Relaxed point defects in Cs2SbAs5Mg8 (P4/mmm)

Each is one defect in a periodic cell, named by the atoms that it adds and removes. Nearby atoms may have rearranged, and its site needn't be the most stable one. Unless it was free, the lattice is the bulk crystal's, which may come from another functional.

Sb in place of one Cs atom (As20Cs7Mg32Sb5, charge -2), loosely relaxed in r2SCAN:
64
Lattice="-12.7949 0 0 0 -12.7949 0 -6.3975 -6.3975 10.9587" pbc="T T T"
Cs -12.71 -6.385 0.032
Cs -6.388 -0.046 0.005
Sb -1.189 -12.609 0.924
As -9.537 -12.712 2.316
Mg -11.892 -13.788 2.422
As -6.359 -9.565 2.408
As -12.635 -9.338 2.43
As -3.21 -6.427 2.417
As -12.854 -3.389 2.404
As -6.481 -3.25 2.433
As -3.347 -12.932 2.474
As -9.541 -6.302 2.453
Mg -14.206 -11.217 3.383
Mg -14.446 -14.525 3.724
Mg -8.239 -14.461 3.746
Mg -7.984 -11.15 3.692
Mg -11.102 -11.054 3.683
Mg -4.721 -11.116 3.747
Mg -7.987 -7.99 3.727
Mg -4.806 -4.834 3.711
Mg -4.852 -14.593 3.781
Mg -14.365 -8.007 3.76
Mg -4.734 -8.035 3.777
Mg -11.093 -7.86 3.802
Mg -14.443 -4.842 3.77
Mg -11.114 -4.6 3.829
Mg -8.009 -4.776 3.867
Sb -12.741 -12.826 5.339
Sb -6.361 -12.823 5.416
As -15.945 -9.609 5.436
As -9.529 -9.589 5.486
Sb -12.781 -6.367 5.548
As -15.998 -3.262 5.513
Sb -6.356 -6.433 5.565
As -9.483 -3.285 5.62
Mg -11.114 -14.448 7.09
Mg -14.363 -11.212 7.088
Mg -7.969 -14.467 7.237
Mg -14.36 -14.417 7.173
Mg -4.726 -14.446 7.236
Mg -11.14 -11.206 7.159
Mg -7.976 -11.189 7.209
Mg -4.722 -11.198 7.183
Mg -14.38 -8.053 7.23
Mg -11.156 -8.053 7.24
Mg -4.72 -8.06 7.281
Mg -7.989 -8.044 7.332
Mg -14.382 -4.78 7.299
Mg -11.133 -4.78 7.284
Mg -4.74 -4.811 7.327
Mg -7.989 -4.808 7.377
As -12.755 -15.947 8.548
As -15.934 -12.802 8.496
As -9.566 -12.812 8.491
As -12.773 -9.668 8.513
As -6.332 -9.675 8.542
As -6.331 -15.969 8.6
As -9.636 -6.451 8.584
As -15.928 -6.447 8.59
Cs -9.526 -15.871 10.929
Cs -12.782 -12.78 10.932
Cs -16.022 -9.592 10.912
Cs -16.124 -16.116 10.954
Cs -9.398 -9.51 10.953

Sb in place of one Cs atom (As20Cs7Mg32Sb5, charge -4), relaxed in r2SCAN:
64
Lattice="-12.7949 0 0 0 -12.7949 0 -6.3975 -6.3975 10.9587" pbc="T T T"
Cs -6.691 -12.51 0.008
Cs -12.469 -12.42 0.031
Cs -12.435 -6.777 0.016
Cs -6.785 -6.744 0.018
As -9.604 -12.82 2.428
As -3.199 -12.827 2.379
As -6.383 -9.602 2.429
As -3.209 -6.37 2.388
As -12.834 -3.201 2.383
As -6.374 -3.213 2.384
As -12.817 -9.596 2.457
As -9.61 -6.39 2.456
Mg -11.192 -14.442 3.698
Mg -8.017 -14.45 3.688
Mg -14.445 -11.188 3.707
Mg -11.17 -11.177 3.734
Mg -8.03 -11.176 3.707
Mg -4.756 -11.188 3.692
Mg -14.45 -8.009 3.708
Mg -8.028 -8.036 3.732
Mg -4.763 -8.013 3.7
Mg -11.197 -4.756 3.706
Mg -8.016 -4.763 3.705
Mg -14.462 -14.459 3.784
Mg -4.739 -14.463 3.768
Mg -11.181 -8.025 3.753
Mg -14.467 -4.736 3.778
Mg -4.743 -4.742 3.795
As -9.606 -3.208 5.347
As -9.6 -9.606 5.438
As -3.205 -9.601 5.351
As -15.999 -15.996 5.501
Sb -12.825 -12.825 5.5
Sb -6.38 -12.83 5.487
Sb -12.84 -6.37 5.51
Sb -6.381 -6.385 5.501
Mg -8.11 -14.43 7.149
Mg -11.125 -14.43 7.175
Mg -11.178 -11.176 7.214
Mg -8.029 -11.182 7.208
Mg -14.43 -11.115 7.174
Mg -4.78 -11.105 7.157
Mg -14.436 -8.102 7.176
Mg -4.781 -8.089 7.182
Mg -11.181 -8.03 7.214
Mg -8.033 -8.032 7.217
Mg -11.111 -4.775 7.175
Mg -8.098 -4.782 7.17
Mg -14.552 -14.547 7.741
Mg -4.689 -14.525 7.663
Mg -14.542 -4.672 7.719
Mg -4.669 -4.665 7.769
As -6.722 -15.988 8.548
As -9.604 -12.767 8.514
As -12.764 -9.604 8.52
As -6.446 -9.609 8.519
As -9.608 -6.446 8.52
As -12.499 -16.004 8.571
As -16.015 -12.496 8.551
As -15.999 -6.718 8.579
Sb -16.023 -15.98 9.788
Cs -9.608 -15.933 10.917
Cs -16.064 -9.608 10.921
Cs -9.577 -9.631 10.944

Sb in place of one Cs atom (As20Cs7Mg32Sb5, charge +1, atomic moments summing to 0.4 μB), loosely relaxed in r2SCAN:
64
Lattice="-12.7949 0 0 0 -12.7949 0 -6.3975 -6.3975 10.9587" pbc="T T T"
Sb -0.73 -12.061 1.25
As -6.389 -9.574 2.328
As -9.587 -6.429 2.344
As -3.218 -6.405 2.329
As -6.365 -3.207 2.346
As -9.574 -12.791 2.365
As -3.062 -12.683 2.443
As -12.905 -9.73 2.444
As -12.797 -3.219 2.367
Mg -11.155 -14.433 3.648
Mg -7.996 -11.165 3.647
Mg -14.423 -4.798 3.649
Mg -4.739 -14.526 3.719
Mg -8.001 -14.434 3.658
Mg -4.768 -11.028 3.718
Mg -11.061 -8.054 3.719
Mg -14.559 -8.025 3.72
Mg -8.003 -8.025 3.692
Mg -4.823 -7.97 3.666
Mg -11.154 -4.792 3.659
Mg -8.019 -4.774 3.688
Mg -4.767 -4.79 3.693
Mg -14.327 -14.468 3.775
Mg -11.12 -11.261 3.775
Mg -14.454 -11.134 4.102
Sb -6.3 -12.798 5.36
As -9.585 -9.622 5.426
Sb -12.789 -6.494 5.362
As -9.577 -3.217 5.415
As -3.172 -3.208 5.426
Sb -12.762 -12.828 5.537
As -3.23 -9.564 5.516
Sb -6.397 -6.395 5.471
Mg -7.979 -14.449 7.143
Mg -11.139 -4.815 7.144
Mg -11.115 -14.473 7.214
Mg -4.745 -14.437 7.204
Mg -7.987 -11.188 7.155
Mg -4.75 -11.192 7.234
Mg -14.397 -8.043 7.235
Mg -11.152 -8.049 7.205
Mg -14.402 -4.808 7.156
Mg -14.409 -14.46 7.259
Mg -11.129 -11.18 7.259
Mg -8.008 -8.021 7.261
Mg -4.784 -8.009 7.28
Mg -8.004 -4.79 7.282
Mg -4.773 -4.786 7.263
Mg -14.392 -11.197 7.362
As -12.766 -16.064 8.486
As -6.381 -15.966 8.529
As -9.525 -12.824 8.487
As -6.4 -9.644 8.515
As -15.945 -6.394 8.517
As -9.623 -6.414 8.529
As -15.993 -12.832 8.566
As -12.756 -9.596 8.566
Cs -9.707 -15.882 10.829
Cs -16.052 -16.149 10.893
Cs -6.368 -12.785 10.88
Cs -12.856 -12.728 10.939
Cs -9.433 -9.531 10.893
Cs -16.226 -9.365 10.923
Cs -12.805 -6.428 10.881

Sb in place of one Cs atom (As20Cs7Mg32Sb5, charge -1, atomic moments summing to 0.4 μB), loosely relaxed in r2SCAN:
64
Lattice="-12.7949 0 0 0 -12.7949 0 -6.3975 -6.3975 10.9587" pbc="T T T"
Sb -1.001 -12.323 1.055
As -9.51 -12.71 2.31
As -12.885 -3.347 2.344
As -6.373 -9.554 2.384
As -12.749 -9.508 2.421
As -3.226 -6.417 2.393
As -9.564 -6.322 2.434
As -6.455 -3.226 2.42
Mg -11.812 -13.825 2.497
As -3.244 -12.843 2.467
Mg -8.214 -14.457 3.744
Mg -11.103 -11.115 3.708
Mg -7.984 -11.139 3.689
Mg -4.759 -11.095 3.722
Mg -14.418 -8.005 3.723
Mg -8.001 -7.989 3.723
Mg -11.11 -7.93 3.745
Mg -14.451 -4.831 3.735
Mg -4.806 -4.815 3.712
Mg -4.822 -14.555 3.763
Mg -14.428 -14.522 3.756
Mg -14.341 -11.165 3.778
Mg -4.76 -8.019 3.754
Mg -8.012 -4.774 3.84
Mg -11.128 -4.593 3.781
Sb -12.722 -12.861 5.383
Sb -6.349 -12.815 5.403
As -15.957 -9.614 5.454
As -9.544 -9.598 5.464
Sb -12.773 -6.394 5.48
Sb -6.359 -6.431 5.549
As -15.989 -3.249 5.486
As -9.488 -3.293 5.596
Mg -11.098 -14.477 7.12
Mg -7.963 -14.474 7.219
Mg -14.362 -14.444 7.199
Mg -4.726 -14.446 7.227
Mg -14.355 -11.226 7.16
Mg -11.127 -11.21 7.176
Mg -7.972 -11.193 7.201
Mg -4.725 -11.202 7.2
Mg -14.373 -8.056 7.222
Mg -11.142 -8.06 7.225
Mg -4.734 -8.052 7.297
Mg -7.983 -8.047 7.321
Mg -14.376 -4.799 7.258
Mg -11.116 -4.807 7.256
Mg -4.742 -4.808 7.32
Mg -7.982 -4.809 7.373
As -12.749 -15.995 8.537
As -15.937 -12.818 8.511
As -9.551 -12.821 8.491
As -12.76 -9.659 8.519
As -6.342 -9.675 8.55
As -6.327 -15.967 8.595
As -9.618 -6.464 8.594
As -15.919 -6.444 8.568
Cs -16.095 -16.124 10.936
Cs -9.624 -15.843 10.894
Cs -12.817 -12.787 10.937
Cs -16.003 -9.589 10.902
Cs -9.438 -9.542 10.929
Cs -12.783 -6.432 10.945
Cs -19.121 -12.797 10.953

Sb in place of one Cs atom (As20Cs7Mg32Sb5, charge -3, atomic moments summing to 0.4 μB), loosely relaxed in r2SCAN:
64
Lattice="-12.7949 0 0 0 -12.7949 0 -6.3975 -6.3975 10.9587" pbc="T T T"
Cs -12.565 -12.522 0.024
Cs -6.681 -12.526 0.014
Cs -12.44 -6.768 0.013
Cs -6.687 -6.647 0.023
As -9.603 -12.826 2.432
As -3.204 -12.812 2.387
As -6.382 -9.606 2.432
As -3.21 -6.388 2.394
As -12.821 -3.204 2.392
As -6.395 -3.209 2.388
As -12.824 -9.595 2.461
As -9.614 -6.384 2.462
Mg -4.755 -14.453 3.744
Mg -14.453 -14.448 3.748
Mg -11.184 -14.443 3.713
Mg -8.023 -14.446 3.717
Mg -14.448 -11.179 3.724
Mg -11.165 -11.17 3.717
Mg -8.029 -11.179 3.715
Mg -4.762 -11.184 3.719
Mg -14.449 -8.013 3.735
Mg -8.038 -8.043 3.718
Mg -4.766 -8.024 3.715
Mg -11.196 -4.76 3.735
Mg -8.029 -4.761 3.724
Mg -11.186 -8.022 3.76
Mg -4.76 -4.755 3.75
Mg -14.46 -4.748 3.759
As -3.208 -9.605 5.404
As -9.603 -3.205 5.403
Sb -12.816 -12.818 5.498
Sb -6.372 -12.837 5.509
As -9.6 -9.608 5.456
Sb -12.85 -6.361 5.53
Sb -6.39 -6.392 5.499
As -3.211 -3.203 5.474
Mg -11.111 -14.417 7.191
Mg -8.068 -14.446 7.202
Mg -11.167 -11.168 7.238
Mg -8.02 -11.189 7.224
Mg -14.411 -11.104 7.195
Mg -4.763 -11.142 7.203
Mg -14.443 -8.063 7.221
Mg -4.792 -8.097 7.194
Mg -11.184 -8.025 7.225
Mg -8.04 -8.042 7.239
Mg -11.146 -4.766 7.22
Mg -8.104 -4.798 7.195
Mg -14.494 -14.497 7.463
Mg -4.712 -4.713 7.465
Mg -4.683 -14.527 7.579
Mg -14.551 -4.657 7.677
As -9.589 -12.778 8.542
As -12.769 -9.59 8.548
As -6.431 -9.62 8.544
As -9.619 -6.44 8.548
As -12.576 -15.956 8.579
As -6.626 -16.042 8.557
As -15.961 -12.585 8.556
As -16.046 -6.631 8.58
Sb -16.054 -15.947 9.757
Cs -9.608 -15.941 10.941
Cs -16.059 -9.602 10.942
Cs -9.577 -9.634 10.949

Cs in place of one As atom (As19Cs9Mg32Sb4, charge +2), relaxed in r2SCAN:
64
Lattice="-12.7949 0 0 0 -12.7949 0 -6.3975 -6.3975 10.9587" pbc="T T T"
Cs -6.413 -6.307 0.016
Cs -9.506 -3.189 0.011
Cs -3.287 -3.18 0.017
Cs -6.408 -0.088 0.011
Cs -12.892 -9.508 0.742
As -9.688 -12.707 2.403
As -3.095 -12.693 2.4
As -6.402 -9.6 2.41
As -9.7 -6.499 2.4
As -3.088 -6.506 2.401
As -12.792 -3.197 2.419
As -6.395 -3.203 2.377
Mg -14.403 -14.411 3.729
Mg -11.178 -14.411 3.73
Mg -8.045 -14.407 3.685
Mg -4.745 -14.406 3.685
Mg -8.035 -11.16 3.716
Mg -4.761 -11.157 3.711
Mg -8.035 -8.04 3.714
Mg -4.764 -8.041 3.707
Mg -14.401 -4.783 3.724
Mg -11.183 -4.784 3.728
Mg -8.051 -4.788 3.687
Mg -4.739 -4.794 3.677
Mg -14.444 -11.161 3.975
Mg -11.144 -11.156 3.953
Mg -14.457 -8.034 3.991
Mg -11.14 -8.048 3.969
Sb -6.393 -12.787 5.432
Sb -6.393 -6.412 5.424
As -9.606 -3.204 5.434
As -3.181 -3.202 5.425
Sb -12.788 -12.803 5.56
As -16 -9.603 5.563
As -9.587 -9.603 5.569
Sb -12.79 -6.399 5.555
Mg -14.443 -14.43 7.239
Mg -11.14 -14.431 7.241
Mg -8.031 -14.418 7.178
Mg -4.752 -14.418 7.171
Mg -8.024 -11.186 7.236
Mg -4.762 -11.186 7.236
Mg -8.023 -8.011 7.232
Mg -4.76 -8.011 7.228
Mg -14.445 -4.775 7.234
Mg -11.142 -4.776 7.241
Mg -8.034 -4.785 7.172
Mg -4.751 -4.786 7.164
Mg -14.42 -11.182 7.347
Mg -11.158 -11.181 7.348
Mg -11.155 -8.025 7.344
Mg -14.421 -8.022 7.351
As -6.384 -16.006 8.376
As -12.801 -16.005 8.511
As -6.389 -9.591 8.509
As -16.02 -12.828 8.585
As -9.56 -12.83 8.591
As -12.789 -9.601 8.643
As -16.021 -6.373 8.582
As -9.561 -6.374 8.586
Cs -6.397 -12.255 10.849
Cs -15.513 -15.996 10.872
Cs -10.152 -15.988 10.863
Cs -6.388 -6.869 10.853

Cs in place of one As atom (As19Cs9Mg32Sb4, charge +4), loosely relaxed in r2SCAN:
64
Lattice="-12.7949 0 0 0 -12.7949 0 -6.3975 -6.3975 10.9587" pbc="T T T"
Cs -6.397 -6.31 0.014
Cs -9.521 -3.199 0.032
Cs -3.279 -3.195 0.035
Cs -6.396 -0.084 0.013
Cs -12.795 -9.587 1.133
As -6.396 -9.597 2.273
As -9.646 -12.734 2.37
As -3.144 -12.729 2.37
As -9.652 -6.465 2.371
As -3.149 -6.458 2.372
As -12.797 -3.2 2.355
As -6.398 -3.2 2.376
Mg -7.936 -11.167 3.62
Mg -4.854 -11.164 3.622
Mg -7.936 -8.025 3.618
Mg -4.858 -8.025 3.619
Mg -14.411 -14.456 3.676
Mg -11.18 -14.457 3.674
Mg -8.027 -14.427 3.708
Mg -4.767 -14.424 3.705
Mg -8.032 -4.767 3.707
Mg -4.768 -4.766 3.708
Mg -14.412 -4.735 3.678
Mg -11.183 -4.74 3.675
Mg -14.823 -11.47 4.247
Mg -14.829 -7.721 4.246
Mg -10.757 -11.479 4.251
Mg -10.761 -7.726 4.251
Sb -6.395 -12.791 5.441
Sb -6.398 -6.406 5.442
As -9.605 -3.2 5.434
As -3.185 -3.197 5.435
Sb -12.793 -12.754 5.525
As -16.03 -9.596 5.549
Sb -12.796 -6.448 5.522
As -9.555 -9.604 5.553
Mg -14.46 -14.433 7.218
Mg -11.124 -14.435 7.216
Mg -8.01 -14.435 7.23
Mg -4.779 -14.435 7.234
Mg -8.011 -11.203 7.248
Mg -4.774 -11.2 7.245
Mg -8.012 -7.999 7.246
Mg -4.777 -7.997 7.246
Mg -14.462 -4.77 7.217
Mg -11.126 -4.773 7.215
Mg -8.01 -4.766 7.236
Mg -4.782 -4.763 7.235
Mg -14.405 -11.172 7.444
Mg -11.178 -11.173 7.445
Mg -14.408 -8.027 7.446
Mg -11.178 -8.031 7.443
As -12.793 -16.002 8.457
As -6.391 -9.597 8.512
As -6.396 -15.996 8.594
As -16.015 -12.828 8.58
As -9.568 -12.831 8.581
As -16.019 -6.37 8.583
As -9.57 -6.374 8.58
As -12.792 -9.599 8.721
Cs -15.547 -15.994 10.784
Cs -10.039 -15.99 10.782
Cs -6.404 -12.355 10.809
Cs -6.397 -6.835 10.812

Cs in place of one As atom (As19Cs9Mg32Sb4, charge -2), loosely relaxed in r2SCAN:
64
Lattice="-12.7949 0 0 0 -12.7949 0 -6.3975 -6.3975 10.9587" pbc="T T T"
Cs -9.639 -3.16 0.026
Cs -3.123 -3.2 0.033
Cs -6.524 -6.511 0.336
Cs -6.523 -12.657 0.366
As -13.036 -9.609 2.103
As -9.498 -12.902 2.305
As -6.326 -9.591 2.347
As -9.493 -6.256 2.27
As -3.197 -12.837 2.375
As -3.192 -6.367 2.372
As -12.787 -3.196 2.388
As -6.31 -3.2 2.408
Mg -11.147 -8.059 3.03
Mg -11.147 -11.11 3.054
Mg -11.144 -14.398 3.649
Mg -14.427 -11.183 3.632
Mg -14.412 -8.013 3.633
Mg -11.139 -4.791 3.643
Mg -14.368 -14.403 3.741
Mg -7.955 -14.435 3.713
Mg -4.764 -11.177 3.68
Mg -8.148 -11.011 3.727
Mg -8.169 -8.161 3.671
Mg -4.76 -8.02 3.676
Mg -14.362 -4.801 3.731
Mg -7.96 -4.753 3.696
Mg -4.698 -14.447 3.759
Mg -4.699 -4.759 3.756
Sb -6.36 -12.795 5.423
Sb -12.704 -12.694 5.371
Sb -12.693 -6.497 5.353
Sb -6.376 -6.417 5.426
As -9.532 -3.195 5.442
As -15.967 -9.6 5.455
As -15.893 -3.209 5.497
Cs -11.027 -9.581 6.046
Mg -11.066 -14.421 7.126
Mg -7.903 -11.059 7.149
Mg -11.078 -4.775 7.107
Mg -7.936 -14.403 7.205
Mg -4.711 -14.444 7.168
Mg -14.509 -11.173 7.228
Mg -7.9 -8.133 7.168
Mg -14.492 -8.017 7.196
Mg -7.938 -4.782 7.204
Mg -4.712 -4.761 7.166
Mg -14.273 -14.344 7.252
Mg -4.766 -11.199 7.257
Mg -4.756 -8.013 7.253
Mg -14.253 -4.87 7.268
Mg -11.837 -11.836 8.235
Mg -11.862 -7.321 8.27
As -12.66 -15.987 8.51
As -6.344 -15.995 8.524
As -9.478 -12.74 8.5
As -16.004 -6.367 8.546
As -9.478 -6.442 8.495
As -16.008 -12.846 8.554
As -6.247 -9.598 8.661
As -13.055 -9.597 8.83
Cs -15.871 -16.015 10.792
Cs -6.412 -12.707 10.846
Cs -6.421 -6.457 10.843
Cs -9.661 -16.001 10.857

Cs in place of one As atom (As19Cs9Mg32Sb4, charge +3, atomic moments summing to 0.2 μB), relaxed in r2SCAN:
64
Lattice="-12.7949 0 0 0 -12.7949 0 -6.3975 -6.3975 10.9587" pbc="T T T"
Cs -6.41 -6.309 0.006
Cs -9.509 -3.188 0.012
Cs -3.283 -3.184 0.014
Cs -6.407 -0.087 0.004
Cs -12.886 -9.522 0.888
As -6.404 -9.601 2.348
As -9.668 -12.717 2.386
As -3.117 -12.708 2.381
As -9.677 -6.484 2.382
As -3.114 -6.489 2.381
As -12.791 -3.197 2.386
As -6.396 -3.201 2.364
Mg -14.406 -14.431 3.699
Mg -11.177 -14.43 3.703
Mg -8.035 -14.419 3.691
Mg -4.756 -14.417 3.688
Mg -7.993 -11.164 3.677
Mg -4.805 -11.162 3.669
Mg -7.992 -8.033 3.671
Mg -4.808 -8.035 3.664
Mg -14.404 -4.763 3.696
Mg -11.18 -4.765 3.701
Mg -8.04 -4.777 3.69
Mg -4.753 -4.78 3.682
Mg -14.6 -11.283 4.072
Mg -10.995 -11.271 4.051
Mg -14.615 -7.907 4.087
Mg -10.988 -7.928 4.062
Sb -6.393 -12.792 5.433
Sb -6.394 -6.407 5.426
As -9.603 -3.202 5.43
As -3.183 -3.201 5.421
Sb -12.789 -12.785 5.537
As -16.01 -9.601 5.546
Sb -12.79 -6.418 5.534
As -9.575 -9.604 5.551
Mg -14.453 -14.432 7.221
Mg -11.13 -14.434 7.225
Mg -8.023 -14.424 7.198
Mg -4.76 -14.424 7.192
Mg -8.017 -11.197 7.236
Mg -4.766 -11.195 7.233
Mg -8.017 -8.002 7.23
Mg -4.766 -8.002 7.227
Mg -14.454 -4.772 7.218
Mg -11.133 -4.773 7.224
Mg -8.024 -4.779 7.195
Mg -4.761 -4.778 7.186
Mg -14.41 -11.177 7.38
Mg -11.166 -11.178 7.379
Mg -14.412 -8.025 7.384
Mg -11.164 -8.03 7.377
As -12.8 -16.003 8.478
As -6.386 -16.002 8.455
As -6.388 -9.592 8.497
As -16.014 -12.826 8.576
As -9.565 -12.829 8.582
As -16.017 -6.373 8.573
As -9.567 -6.375 8.577
As -12.788 -9.601 8.669
Cs -15.525 -16 10.825
Cs -10.137 -15.994 10.816
Cs -6.39 -12.273 10.821
Cs -6.385 -6.859 10.825

Cs in place of one As atom (As19Cs9Mg32Sb4, charge +1, atomic moments summing to 0.3 μB), loosely relaxed in r2SCAN:
64
Lattice="-12.7949 0 0 0 -12.7949 0 -6.3975 -6.3975 10.9587" pbc="T T T"
Cs -6.41 -6.311 0.018
Cs -9.489 -3.18 0.02
Cs -3.297 -3.181 0.026
Cs -6.401 -0.088 0.016
Cs -12.818 -9.435 0.771
As -9.637 -12.76 2.402
As -3.14 -12.736 2.404
As -6.401 -9.605 2.427
As -9.666 -6.466 2.405
As -3.14 -6.457 2.398
As -12.795 -3.195 2.437
As -6.397 -3.205 2.388
Mg -14.41 -14.396 3.735
Mg -11.171 -14.403 3.736
Mg -8.037 -14.421 3.701
Mg -4.753 -14.413 3.701
Mg -8.041 -11.167 3.738
Mg -4.758 -11.161 3.739
Mg -8.038 -8.043 3.735
Mg -4.762 -8.041 3.727
Mg -14.412 -4.793 3.729
Mg -11.183 -4.798 3.733
Mg -8.047 -4.787 3.697
Mg -4.752 -4.787 3.688
Mg -11.122 -11.081 3.823
Mg -14.461 -11.062 3.851
Mg -14.487 -8.117 3.874
Mg -11.112 -8.14 3.877
Sb -6.396 -6.415 5.448
As -9.613 -3.208 5.448
As -3.181 -3.203 5.444
Sb -6.397 -12.79 5.463
Sb -12.793 -12.749 5.5
Sb -12.793 -6.456 5.5
As -16.049 -9.604 5.61
As -9.547 -9.607 5.621
Mg -14.43 -14.418 7.216
Mg -11.161 -14.417 7.218
Mg -8.041 -14.421 7.19
Mg -4.753 -14.42 7.189
Mg -14.43 -4.789 7.212
Mg -11.161 -4.791 7.218
Mg -8.044 -4.792 7.177
Mg -4.748 -4.791 7.173
Mg -14.431 -11.177 7.309
Mg -11.152 -11.175 7.308
Mg -8.02 -11.172 7.276
Mg -4.77 -11.17 7.27
Mg -14.432 -8.033 7.313
Mg -11.151 -8.036 7.314
Mg -8.021 -8.028 7.267
Mg -4.768 -8.028 7.261
As -6.394 -16.016 8.387
As -12.8 -16.006 8.502
As -16.009 -12.832 8.587
As -9.58 -12.834 8.592
As -12.794 -9.605 8.622
As -6.392 -9.586 8.582
As -16.006 -6.373 8.581
As -9.58 -6.373 8.586
Cs -15.509 -16.009 10.904
Cs -10.098 -15.996 10.896
Cs -6.394 -12.229 10.873
Cs -6.39 -6.828 10.88

Cs in place of one As atom (As19Cs9Mg32Sb4, charge -1, atomic moments summing to 0.2 μB), loosely relaxed in r2SCAN:
64
Lattice="-12.7949 0 0 0 -12.7949 0 -6.3975 -6.3975 10.9587" pbc="T T T"
Cs -9.644 -3.16 0.027
Cs -3.104 -3.201 0.07
Cs -6.488 -12.679 0.322
Cs -6.495 -6.503 0.298
As -13.041 -9.601 2.125
As -9.498 -12.91 2.301
As -6.331 -9.592 2.346
As -9.496 -6.246 2.275
As -3.183 -12.834 2.395
As -3.182 -6.365 2.392
As -12.779 -3.192 2.418
As -6.303 -3.199 2.412
Mg -11.118 -11.091 3.024
Mg -11.131 -8.061 3.007
Mg -11.124 -14.401 3.668
Mg -7.951 -14.438 3.712
Mg -14.433 -11.172 3.656
Mg -4.762 -11.168 3.683
Mg -8.143 -11.019 3.724
Mg -8.17 -8.158 3.668
Mg -14.428 -8.021 3.657
Mg -4.764 -8.023 3.679
Mg -14.373 -4.785 3.746
Mg -11.115 -4.772 3.665
Mg -7.955 -4.75 3.702
Mg -14.378 -14.412 3.758
Mg -4.701 -14.441 3.765
Mg -4.702 -4.758 3.764
Sb -6.37 -12.783 5.438
Sb -12.713 -12.711 5.411
Sb -12.706 -6.473 5.396
Sb -6.384 -6.425 5.439
As -15.908 -16.001 5.499
As -15.978 -9.598 5.456
As -9.523 -3.197 5.451
Cs -10.992 -9.578 5.95
Mg -11.058 -14.44 7.133
Mg -11.065 -4.757 7.122
Mg -14.32 -14.386 7.209
Mg -7.941 -14.419 7.204
Mg -4.716 -14.44 7.18
Mg -14.524 -11.162 7.198
Mg -7.946 -11.064 7.166
Mg -7.939 -8.146 7.17
Mg -14.518 -8.03 7.174
Mg -14.305 -4.821 7.221
Mg -7.94 -4.784 7.208
Mg -4.718 -4.764 7.174
Mg -4.772 -11.189 7.271
Mg -4.77 -8.019 7.268
Mg -11.753 -11.738 8.165
Mg -11.796 -7.414 8.2
As -12.679 -15.986 8.492
As -6.345 -15.998 8.53
As -15.981 -12.842 8.545
As -9.491 -12.776 8.539
As -15.982 -6.367 8.536
As -9.493 -6.433 8.522
As -6.272 -9.603 8.669
As -13.066 -9.598 8.823
Cs -15.845 -16.017 10.775
Cs -6.419 -12.712 10.842
Cs -6.434 -6.463 10.844
Cs -9.671 -16.009 10.87

Cs in place of one Sb atom (As20Cs9Mg32Sb3, charge +2), relaxed in r2SCAN:
64
Lattice="-12.7949 0 0 0 -12.7949 0 -6.3975 -6.3975 10.9587" pbc="T T T"
Cs -12.775 -6.382 0.038
Cs -6.341 -6.397 0.1
Cs -9.678 -9.752 0.179
Cs -9.68 -3.063 0.183
As -3.35 -12.789 2.247
As -9.596 -12.797 2.395
As -12.683 -9.614 2.441
As -6.372 -9.58 2.378
As -9.542 -6.4 2.394
As -3.12 -6.395 2.426
As -12.68 -3.19 2.431
As -6.367 -3.211 2.383
Mg -1.928 -10.844 3.05
Mg -1.912 -1.935 3.042
Mg -8.04 -14.445 3.69
Mg -4.872 -11.161 3.749
Mg -8.041 -11.146 3.683
Mg -7.96 -8.01 3.73
Mg -4.721 -8.023 3.728
Mg -7.958 -4.788 3.724
Mg -4.714 -4.763 3.734
Mg -4.865 -14.422 3.751
Mg -14.326 -7.979 3.762
Mg -11.053 -8.036 3.751
Mg -14.327 -4.809 3.765
Mg -11.05 -4.766 3.753
Mg -11.157 -14.325 3.877
Mg -11.158 -11.277 3.885
As -15.954 -15.951 5.479
Cs -14.344 -12.782 5.477
Sb -6.43 -12.794 5.481
As -15.967 -9.628 5.482
As -9.544 -9.595 5.48
Sb -12.688 -6.4 5.478
Sb -6.335 -6.399 5.479
As -9.545 -3.209 5.475
Mg -11.157 -14.328 7.078
Mg -11.158 -11.28 7.071
Mg -4.861 -14.425 7.21
Mg -4.869 -11.162 7.208
Mg -14.327 -7.983 7.192
Mg -11.05 -8.038 7.207
Mg -7.958 -8.012 7.228
Mg -4.718 -8.027 7.231
Mg -14.323 -4.814 7.196
Mg -11.049 -4.769 7.207
Mg -7.953 -4.792 7.238
Mg -4.714 -4.765 7.226
Mg -8.038 -14.447 7.269
Mg -8.039 -11.151 7.279
Mg -14.699 -14.734 7.914
Mg -14.72 -10.847 7.908
As -12.676 -15.992 8.53
As -12.68 -9.618 8.517
As -15.915 -6.398 8.531
As -6.364 -16.007 8.578
As -9.597 -12.803 8.56
As -6.368 -9.582 8.583
As -9.539 -6.404 8.563
As -16.138 -12.794 8.71
Cs -9.669 -15.832 10.778
Cs -9.681 -9.746 10.776
Cs -12.808 -6.421 10.925
Cs -6.341 -6.396 10.862
